Relaxed structures: Cmcm ZrSi2(001) on C2/m Pt3Si(11-1)

6 cells of ZrSi2(001) on 6 of Pt3Si(11-1), with [100] along [112]; the film is strained by +1.5% and −3.5% in the plane and +0.5% along its normal. The learned potential PET-MAD placed the film on the substrate, for up to three pairs of terminations. DFT then relaxed up to 6 Å on each side of the interface, with the rest of the substrate held and the rest of the film rigid, and the same atoms of each slab alone.

The interface (108 Pt, 120 Si and 42 Zr atoms), relaxed in r2SCAN+rVV10:
270
Lattice="5.3688 9.7327 0 -11.0995 9.7327 0 0 0 38.4" pbc="T T F"
Pt -5.991 5.303 6.828
Pt -0.501 5.303 6.828
Pt -8.796 10.169 6.828
Pt -3.306 10.169 6.828
Pt 2.183 10.169 6.828
Pt -6.111 15.035 6.828
Pt -3.191 4.627 7.047
Pt 2.299 4.627 7.047
Pt -5.996 9.493 7.047
Pt -0.506 9.493 7.047
Pt 4.983 9.493 7.047
Pt -3.311 14.359 7.047
Si 1.186 2.481 7.094
Si -7.109 7.348 7.094
Si -1.619 7.348 7.094
Si 3.87 7.348 7.094
Si -4.424 12.214 7.094
Si 1.065 12.214 7.094
Pt -1.231 2.485 7.284
Pt -4.036 7.351 7.284
Pt 1.454 7.351 7.284
Pt -6.841 12.218 7.284
Pt -1.351 12.218 7.284
Pt -4.157 17.084 7.284
Si -1.742 4.311 8.896
Si -10.037 9.178 8.896
Si -4.547 9.178 8.896
Si 0.942 9.178 8.896
Si -7.352 14.044 8.896
Si -1.863 14.044 8.896
Pt 0.596 3.842 9.06
Pt -7.698 8.709 9.06
Pt -2.209 8.709 9.06
Pt 3.281 8.709 9.06
Pt -5.014 13.575 9.06
Pt 0.476 13.575 9.06
Pt -5.988 6.461 9.23
Pt -0.499 6.461 9.23
Pt -8.793 11.328 9.23
Pt -3.304 11.328 9.23
Pt 2.186 11.328 9.23
Pt -6.109 16.194 9.23
Pt -0.474 1.266 9.733
Pt -3.279 6.133 9.733
Pt 2.21 6.132 9.733
Pt -6.084 10.999 9.733
Pt -0.595 10.999 9.733
Pt -3.4 15.865 9.733
Pt -2.762 3.638 10.976
Pt -5.568 8.504 10.976
Pt -0.078 8.504 10.976
Pt -8.373 13.37 10.976
Pt -2.883 13.37 10.976
Pt -5.688 18.237 10.976
Pt -0.103 3.337 11.593
Pt -8.397 8.203 11.593
Pt -2.908 8.203 11.593
Pt 2.581 8.203 11.593
Pt -5.713 13.07 11.593
Pt -0.224 13.07 11.593
Si -4.38 5.447 11.67
Si 1.109 5.447 11.67
Si -7.185 10.314 11.67
Si -1.696 10.314 11.67
Si 3.794 10.314 11.67
Si -4.501 15.18 11.67
Pt -1.263 5.91 11.784
Pt -9.558 10.776 11.784
Pt -4.069 10.776 11.784
Pt 1.421 10.776 11.784
Pt -6.873 15.643 11.784
Pt -1.384 15.642 11.784
Pt -1.891 2.229 13.413
Pt -4.696 7.096 13.413
Pt 0.794 7.095 13.413
Pt -7.501 11.962 13.413
Pt -2.011 11.962 13.413
Pt -4.816 16.828 13.413
Si 1.226 2.692 13.528
Pt -3.021 4.787 13.54
Si -7.068 7.558 13.528
Si -1.579 7.558 13.528
Si 3.91 7.558 13.528
Pt 5.123 9.673 13.52
Si -4.384 12.424 13.528
Si 1.105 12.424 13.528
Pt 2.431 4.794 13.57
Pt -5.842 9.689 13.614
Pt -0.377 9.671 13.633
Pt -3.139 14.579 13.561
Pt -8.635 9.364 14.054
Pt -5.955 14.252 14.067
Pt -0.346 4.475 14.247
Pt -3.154 9.416 14.195
Pt 2.321 9.362 14.161
Pt -0.461 14.275 14.178
Pt 0.184 1.932 15.479
Pt -2.698 6.809 15.474
Pt 2.699 6.857 15.507
Pt -0.02 11.747 15.489
Pt -5.561 11.787 15.53
Pt -2.916 16.798 15.546
Pt 2.725 11.348 15.927
Pt -0.051 6.537 16.002
Pt 4.439 9.116 16.043
Pt -8.265 11.24 15.985
Pt -3.945 14.047 16.034
Pt -5.759 16.242 15.961
Pt -3.66 4.248 16.062
Pt -5.496 6.616 16.058
Si 1.097 8.682 16.057
Si -1.612 13.494 16.068
Pt 2.179 4.139 16.18
Si -4.149 8.652 16.184
Si -9.622 9.313 16.225
Pt -2.875 11.454 16.215
Si -1.342 3.687 16.262
Pt -6.406 9.219 16.26
Pt -1.214 9.209 16.273
Si -6.547 13.836 16.383
Si 1.419 5.765 17.718
Pt -2.055 15.159 17.683
Si -4.223 16.221 17.701
Si -4.097 5.8 17.76
Pt 0.913 10.462 17.831
Si 3.482 10.237 17.915
Si -7.16 10.594 18.094
Si -1.458 10.953 18.074
Pt 0.007 13.248 18.069
Pt -1.916 6.553 18.235
Pt -7.415 15.433 18.159
Pt -7.966 8.22 18.313
Pt -3.116 9.099 18.303
Pt -4.926 11.353 18.293
Pt -5.325 18.41 18.316
Pt -2.723 2.903 18.375
Pt -0.235 4.269 18.367
Pt 0.522 7.838 18.411
Pt -8.833 12.242 18.41
Pt -5.012 14.118 18.506
Pt -5.781 6.72 19.318
Pt 3.153 8.216 19.296
Pt -0.419 1.693 19.419
Pt -2.469 12.869 19.362
Si -3.273 10.768 20.077
Si -0.752 14.296 20.204
Si 1.151 3.274 20.318
Si -0.393 5.837 20.261
Si -4.216 8.132 20.27
Zr -7.057 13.259 20.322
Zr -3.232 5.208 20.393
Si 2.928 6.07 20.388
Zr -1.384 8.424 20.439
Si 1.274 9.127 20.428
Zr -8.829 10.112 20.382
Zr 0.294 11.678 20.446
Zr -5.243 16.508 20.426
Si 4.834 9.379 20.455
Si -5.91 10.761 20.48
Si -7.783 7.533 20.585
Si -2.282 2.656 20.659
Si -4.221 13.95 20.678
Si -1.347 4.314 22.218
Si -3.046 7.199 22.196
Si -6.915 9.156 22.241
Si -1.356 10.453 22.172
Si 2.221 10.732 22.237
Si -8.601 12.062 22.232
Si 0.541 13.674 22.18
Si -6.764 15.23 22.232
Si -3.293 15.626 22.218
Zr 1.443 4.97 22.33
Zr -5.887 6.559 22.303
Si 0.467 7.537 22.262
Zr 3.246 8.154 22.336
Si -5.165 12.362 22.269
Zr -2.317 13.035 22.33
Si -4.926 18.49 22.262
Zr -0.337 1.683 22.367
Zr -4.154 9.802 22.399
Si -2.26 2.634 24.126
Si 1.202 2.983 24.133
Zr -3.247 5.212 24.102
Si -0.475 5.889 24.121
Si 2.999 6.213 24.136
Si -7.789 7.499 24.133
Si -4.351 7.821 24.14
Zr -1.456 8.459 24.091
Si 1.312 9.101 24.123
Si 4.774 9.449 24.143
Zr -8.789 10.075 24.126
Si -2.548 11.078 24.138
Zr 0.329 11.694 24.1
Zr -7.011 13.31 24.127
Si -0.776 14.335 24.125
Zr -5.194 16.541 24.107
Si -6.043 10.743 24.162
Si -4.22 13.97 24.152
Zr -0.368 1.69 25.978
Si -1.34 4.271 25.979
Zr 1.422 4.935 25.978
Zr -5.918 6.557 25.978
Si -2.983 7.159 25.977
Si 0.449 7.516 25.979
Zr 3.211 8.179 25.978
Si -6.89 9.138 25.979
Zr -4.128 9.801 25.978
Si -1.194 10.403 25.977
Si 2.239 10.76 25.979
Si -8.533 12.025 25.977
Si -5.101 12.382 25.979
Zr -2.339 13.045 25.978
Si 0.596 13.647 25.977
Si -6.743 15.27 25.977
Si -3.311 15.626 25.979
Si -4.954 18.514 25.977
Si -2.249 2.611 27.782
Si 1.17 2.98 27.818
Zr -3.221 5.195 27.795
Si -0.459 5.855 27.782
Si 2.96 6.224 27.818
Si -7.799 7.477 27.782
Si -4.38 7.847 27.818
Zr -1.432 8.439 27.795
Si 1.33 9.099 27.782
Si 4.749 9.469 27.818
Zr -8.771 10.061 27.795
Si -6.009 10.721 27.782
Si -2.59 11.091 27.818
Zr 0.358 11.683 27.795
Zr -6.981 13.305 27.795
Si -4.219 13.966 27.782
Si -0.8 14.335 27.818
Zr -5.192 16.55 27.795
Zr -0.352 1.689 29.691
Si -1.354 4.272 29.691
Zr 1.438 4.933 29.691
Zr -5.901 6.555 29.691
Si -3.004 7.176 29.655
Si 0.436 7.516 29.691
Zr 3.228 8.177 29.691
Si -6.903 9.139 29.691
Zr -4.112 9.8 29.691
Si -1.215 10.42 29.655
Si 2.226 10.761 29.691
Si -8.554 12.043 29.655
Si -5.114 12.383 29.691
Zr -2.322 13.044 29.691
Si 0.575 13.665 29.655
Si -6.764 15.287 29.655
Si -3.324 15.627 29.691
Si -4.975 18.531 29.655
Si -2.311 2.644 31.346
Si -0.521 5.889 31.346
Si -7.861 7.511 31.346
Si 1.268 9.133 31.346
Si -6.071 10.755 31.346
Si -4.281 13.999 31.346
Zr -3.244 5.223 31.434
Zr -1.455 8.467 31.434
Zr -8.794 10.089 31.434
Zr 0.335 11.711 31.434
Zr -7.005 13.333 31.434
Zr -5.215 16.578 31.434
Si 1.389 2.921 31.628
Si 3.179 6.165 31.628
Si -4.16 7.787 31.628
Si 4.968 9.41 31.628
Si -2.371 11.032 31.628
Si -0.581 14.276 31.628

The strained slab of Cmcm ZrSi2(001) alone (84 Si and 42 Zr atoms), relaxed in r2SCAN+rVV10:
126
Lattice="5.3688 9.7327 0 -11.0995 9.7327 0 0 0 25.6" pbc="T T F"
Si 1.374 2.945 7.156
Si 3.164 6.19 7.156
Si -4.176 7.812 7.156
Si 4.953 9.434 7.156
Si -2.386 11.056 7.156
Si -0.597 14.3 7.156
Zr -3.26 5.24 7.318
Zr -1.47 8.485 7.318
Zr -8.809 10.106 7.318
Zr 0.319 11.729 7.318
Zr -7.02 13.351 7.318
Zr -5.23 16.595 7.318
Si -2.296 2.649 7.365
Si -0.506 5.893 7.365
Si -7.845 7.515 7.364
Si 1.283 9.138 7.365
Si -6.056 10.759 7.364
Si -4.266 14.004 7.364
Si -1.353 4.284 9.035
Si 0.437 7.528 9.035
Si -6.903 9.15 9.034
Si 2.226 10.772 9.035
Si -5.113 12.394 9.034
Si -3.324 15.638 9.034
Zr -0.332 1.707 9.069
Zr 1.457 4.951 9.069
Zr -5.882 6.573 9.069
Si -2.989 7.183 9.103
Zr 3.247 8.195 9.069
Zr -4.092 9.818 9.069
Si -1.2 10.427 9.103
Si -8.539 12.049 9.103
Zr -2.303 13.062 9.069
Si 0.59 13.671 9.103
Si -6.749 15.293 9.103
Si -4.96 18.537 9.103
Si -2.256 2.638 10.945
Si 1.186 3.005 10.943
Si -0.466 5.882 10.946
Si 2.976 6.25 10.943
Si -7.806 7.504 10.945
Si -4.364 7.872 10.943
Si 1.323 9.126 10.946
Si 4.765 9.494 10.943
Si -6.016 10.748 10.945
Si -2.574 11.116 10.943
Si -4.227 13.993 10.945
Si -0.784 14.36 10.943
Zr -3.24 5.226 10.957
Zr -1.45 8.47 10.957
Zr -8.79 10.092 10.957
Zr 0.339 11.714 10.957
Zr -7 13.337 10.957
Zr -5.21 16.581 10.957
Zr -0.37 1.717 12.8
Si -1.342 4.298 12.802
Zr 1.42 4.961 12.8
Zr -5.92 6.583 12.8
Si -2.985 7.185 12.8
Si 0.447 7.542 12.802
Zr 3.209 8.205 12.8
Si -6.892 9.164 12.802
Zr -4.13 9.827 12.8
Si -1.195 10.429 12.8
Si 2.237 10.786 12.802
Si -8.535 12.052 12.8
Si -5.102 12.408 12.802
Zr -2.34 13.071 12.8
Si 0.594 13.674 12.8
Si -6.745 15.296 12.8
Si -3.313 15.652 12.802
Si -4.956 18.54 12.8
Si -2.251 2.637 14.604
Si 1.168 3.006 14.641
Zr -3.223 5.221 14.618
Si -0.461 5.881 14.604
Si 2.958 6.251 14.641
Si -7.8 7.503 14.604
Si -4.381 7.873 14.641
Zr -1.433 8.465 14.618
Si 1.329 9.125 14.604
Si 4.748 9.495 14.641
Zr -8.773 10.087 14.618
Si -6.011 10.748 14.604
Si -2.592 11.117 14.641
Zr 0.356 11.709 14.618
Zr -6.983 13.332 14.618
Si -4.221 13.992 14.604
Si -0.802 14.361 14.641
Zr -5.194 16.576 14.618
Zr -0.353 1.715 16.514
Si -1.355 4.298 16.513
Zr 1.436 4.959 16.514
Zr -5.903 6.582 16.514
Si -3.006 7.202 16.477
Si 0.434 7.543 16.513
Zr 3.226 8.204 16.514
Si -6.905 9.165 16.513
Zr -4.114 9.826 16.514
Si -1.216 10.447 16.477
Si 2.224 10.787 16.513
Si -8.556 12.069 16.477
Si -5.116 12.409 16.513
Zr -2.324 13.07 16.514
Si 0.573 13.691 16.477
Si -6.766 15.313 16.477
Si -3.326 15.653 16.513
Si -4.977 18.557 16.477
Si -2.313 2.671 18.168
Si -0.523 5.915 18.168
Si -7.862 7.537 18.168
Si 1.267 9.159 18.168
Si -6.073 10.781 18.168
Si -4.283 14.025 18.168
Zr -3.246 5.249 18.257
Zr -1.457 8.493 18.257
Zr -8.796 10.115 18.257
Zr 0.333 11.737 18.257
Zr -7.006 13.36 18.257
Zr -5.217 16.604 18.257
Si 1.388 2.947 18.451
Si 3.177 6.191 18.451
Si -4.162 7.814 18.451
Si 4.967 9.436 18.451
Si -2.373 11.058 18.451
Si -0.583 14.302 18.451

The interface (108 Pt, 120 Si and 42 Zr atoms), relaxed in r2SCAN+rVV10:
270
Lattice="5.3688 9.7327 0 -11.0995 9.7327 0 0 0 38.4" pbc="T T F"
Pt -2.062 5.416 6.846
Pt -10.356 10.282 6.846
Pt -4.867 10.282 6.846
Pt 0.622 10.282 6.846
Pt -7.672 15.149 6.846
Pt -2.183 15.149 6.846
Si -4.297 5.888 6.979
Si 1.193 5.888 6.979
Si -7.102 10.755 6.979
Si -1.612 10.755 6.979
Si 3.877 10.755 6.979
Si -4.417 15.621 6.979
Pt -0.17 3.171 7.169
Pt -8.465 8.038 7.169
Pt -2.975 8.038 7.169
Pt 2.514 8.038 7.169
Pt -5.78 12.904 7.169
Pt -0.291 12.904 7.169
Pt -2.956 2.888 7.319
Pt -5.761 7.754 7.319
Pt -0.271 7.754 7.319
Pt -8.566 12.62 7.319
Pt -3.076 12.62 7.319
Pt -5.881 17.487 7.319
Pt -5.622 5.32 8.845
Pt -0.132 5.319 8.845
Pt -8.427 10.186 8.845
Pt -2.938 10.186 8.845
Pt 2.552 10.186 8.845
Pt -5.743 15.052 8.845
Si 1.076 2.346 9.166
Si -7.218 7.213 9.166
Si -1.729 7.213 9.166
Si 3.76 7.213 9.166
Si -4.534 12.079 9.166
Si 0.955 12.079 9.166
Pt -0.077 0.145 9.4
Pt -2.882 5.011 9.4
Pt 2.607 5.011 9.4
Pt -5.687 9.878 9.4
Pt -0.198 9.878 9.4
Pt -3.003 14.744 9.4
Pt -1.321 2.687 9.662
Pt -4.126 7.553 9.662
Pt 1.364 7.553 9.662
Pt -6.931 12.419 9.662
Pt -1.441 12.419 9.662
Pt -4.246 17.286 9.662
Pt 0.76 3.845 11.104
Pt -7.535 8.712 11.104
Pt -2.045 8.712 11.104
Pt 3.444 8.712 11.104
Pt -4.85 13.578 11.104
Pt 0.639 13.578 11.104
Si -1.62 4.335 11.353
Pt -5.98 6.434 11.355
Pt -0.49 6.434 11.355
Si -9.914 9.202 11.353
Si -4.425 9.202 11.353
Si 1.065 9.202 11.353
Pt -8.785 11.3 11.355
Pt -3.295 11.3 11.355
Pt 2.194 11.3 11.355
Si -7.23 14.068 11.353
Si -1.74 14.068 11.353
Pt -6.1 16.167 11.355
Pt -0.464 1.307 11.924
Pt -3.269 6.173 11.924
Pt 2.221 6.173 11.924
Pt -6.074 11.039 11.924
Pt -0.584 11.039 11.924
Pt -3.389 15.906 11.924
Pt -2.805 3.602 13.21
Pt -5.61 8.469 13.21
Pt -0.12 8.469 13.21
Pt -8.415 13.335 13.21
Pt -2.925 13.335 13.21
Pt -5.73 18.201 13.21
Pt -5.72 13.089 13.602
Pt -0.085 3.302 13.689
Pt -0.224 13.049 13.7
Si 1.039 5.465 13.776
Pt -8.377 8.159 13.822
Pt -2.926 8.201 13.808
Pt 2.567 8.188 13.761
Si -1.772 10.336 13.828
Si 3.778 10.32 13.822
Si -4.385 5.425 13.856
Pt -6.7 5.886 13.913
Pt -1.291 5.902 13.853
Si -7.124 10.258 13.9
Pt 1.444 10.784 13.905
Si -4.429 15.114 13.935
Pt -6.809 15.682 13.921
Pt -9.506 10.732 13.981
Pt -4.107 10.819 13.995
Pt -7.462 12.04 15.51
Pt -1.862 2.246 15.595
Si 1.352 2.842 15.576
Pt 0.424 7.265 15.592
Pt -2.242 12.132 15.584
Pt -4.998 7.208 15.679
Pt 5.084 9.594 15.725
Pt -4.976 16.785 15.718
Pt -3.005 5.091 15.803
Pt 2.459 5.168 15.786
Si 3.706 7.432 15.802
Pt -0.393 10.008 15.766
Si -7.387 7.261 15.901
Si -1.944 7.274 15.86
Si 1.2 12.084 15.876
Pt -3.001 14.783 15.942
Pt -5.815 9.882 15.987
Pt -0.326 4.587 16.128
Pt -5.591 13.968 16.104
Pt -0.237 13.954 16.261
Pt 2.287 9.338 16.361
Pt -8.604 9.356 16.399
Si -4.531 11.853 16.381
Pt -3.116 9.282 16.471
Pt 0.257 1.944 17.381
Si -0.768 11.985 17.479
Si 0.779 8.12 17.729
Si -7.346 14.099 17.689
Si -4.987 18.157 17.819
Si -4.668 8.214 17.973
Si -1.424 5.034 18.101
Pt -5.869 6.157 18.149
Pt -3.104 16.744 18.131
Pt 1.458 4.22 18.227
Pt 2.874 6.973 18.178
Pt -8.118 11.644 18.165
Pt 4.187 9.644 18.322
Pt 1.455 11.44 18.304
Pt -2.945 11.536 18.253
Pt -3.713 4.562 18.407
Pt -2.371 7.378 18.403
Pt -5.655 15.759 18.368
Pt -0.748 9.71 18.45
Pt -6.816 9.312 18.561
Pt -5.555 12.695 18.596
Pt -1.528 2.894 19.362
Pt 0.163 6.402 19.375
Pt -3.38 14.272 19.395
Zr -10.001 11.126 20.129
Si -6.782 11.251 20.076
Si -1.828 15.839 20.134
Si -8.645 8.539 20.221
Si 3.184 10.473 20.229
Si 0.251 4.147 20.298
Si -3.848 12.151 20.332
Zr -0.732 12.858 20.29
Si 2.043 7.493 20.396
Si -5.395 9.069 20.401
Si 0.397 10.298 20.445
Zr -7.933 14.528 20.416
Zr -6.296 17.689 20.43
Zr -4.336 6.454 20.469
Zr -2.652 9.596 20.466
Si -3.393 3.79 20.605
Si -5.247 15.126 20.625
Si -1.631 7.106 20.705
Si 1.529 3.38 22.133
Si 4.952 9.98 22.15
Si -8.027 10.284 22.169
Si -2.297 11.593 22.194
Si 1.085 11.929 22.235
Si -0.574 14.828 22.162
Si -4.358 16.795 22.231
Zr -1.412 2.858 22.305
Si -2.441 5.416 22.267
Zr 0.389 6.079 22.332
Si 3.267 6.685 22.261
Zr -6.974 7.705 22.331
Si -4.123 8.347 22.31
Si -0.653 8.714 22.267
Si -6.13 13.545 22.292
Zr -3.354 14.192 22.35
Zr 2.107 9.323 22.357
Zr -5.218 10.958 22.356
Si -3.34 3.768 24.13
Si 0.154 4.106 24.099
Zr -4.33 6.348 24.113
Si -1.549 7.038 24.126
Si 1.908 7.35 24.141
Si -8.892 8.656 24.079
Zr -2.533 9.619 24.125
Si 3.703 10.616 24.111
Zr -9.889 11.218 24.088
Si -7.136 11.862 24.086
Si -3.632 12.242 24.128
Zr -0.746 12.858 24.111
Zr -8.083 14.456 24.107
Si -5.306 15.129 24.095
Si -1.841 15.485 24.124
Zr -6.29 17.727 24.097
Si -5.457 9.001 24.159
Si 0.216 10.282 24.154
Zr -1.45 2.846 25.97
Si 1.484 3.448 25.97
Si -2.423 5.427 25.971
Zr 0.339 6.09 25.97
Si 3.274 6.692 25.97
Zr -7 7.712 25.97
Si -4.066 8.314 25.97
Si -0.633 8.671 25.971
Zr 2.129 9.334 25.97
Si 5.063 9.936 25.97
Si -7.972 10.293 25.971
Zr -5.21 10.956 25.97
Si -2.276 11.559 25.97
Si 1.157 11.915 25.971
Si -6.183 13.537 25.971
Zr -3.421 14.201 25.97
Si -0.486 14.803 25.97
Si -4.393 16.782 25.971
Si -3.331 3.766 27.774
Si 0.088 4.136 27.811
Zr -4.304 6.35 27.787
Si -1.542 7.01 27.774
Si 1.877 7.38 27.811
Si -8.881 8.633 27.774
Si -5.462 9.002 27.811
Zr -2.514 9.594 27.787
Si 0.248 10.255 27.774
Si 3.667 10.624 27.811
Zr -9.853 11.217 27.787
Si -7.091 11.877 27.774
Si -3.672 12.246 27.811
Zr -0.724 12.839 27.787
Zr -8.064 14.461 27.787
Si -5.302 15.121 27.774
Si -1.883 15.49 27.811
Zr -6.274 17.705 27.787
Si 1.463 3.465 29.647
Si 3.253 6.709 29.647
Si -4.087 8.332 29.647
Si 5.042 9.954 29.647
Si -2.297 11.576 29.647
Si -0.507 14.82 29.647
Zr -1.434 2.844 29.683
Si -2.436 5.428 29.683
Zr 0.356 6.089 29.683
Zr -6.984 7.711 29.683
Si -0.646 8.672 29.683
Zr 2.145 9.333 29.683
Si -7.986 10.294 29.683
Zr -5.194 10.955 29.683
Si 1.143 11.916 29.683
Si -6.196 13.538 29.683
Zr -3.405 14.199 29.683
Si -4.406 16.782 29.683
Si -3.393 3.8 31.338
Si -1.604 7.044 31.338
Si -8.943 8.666 31.338
Si 0.186 10.288 31.338
Si -7.153 11.91 31.338
Si -5.364 15.155 31.338
Zr -4.327 6.378 31.426
Zr -2.537 9.622 31.426
Zr -9.877 11.244 31.426
Zr -0.748 12.866 31.426
Zr -8.087 14.489 31.426
Zr -6.297 17.733 31.426
Si 0.307 4.076 31.621
Si 2.097 7.321 31.621
Si -5.243 8.943 31.621
Si 3.886 10.565 31.621
Si -3.453 12.187 31.621
Si -1.664 15.431 31.621
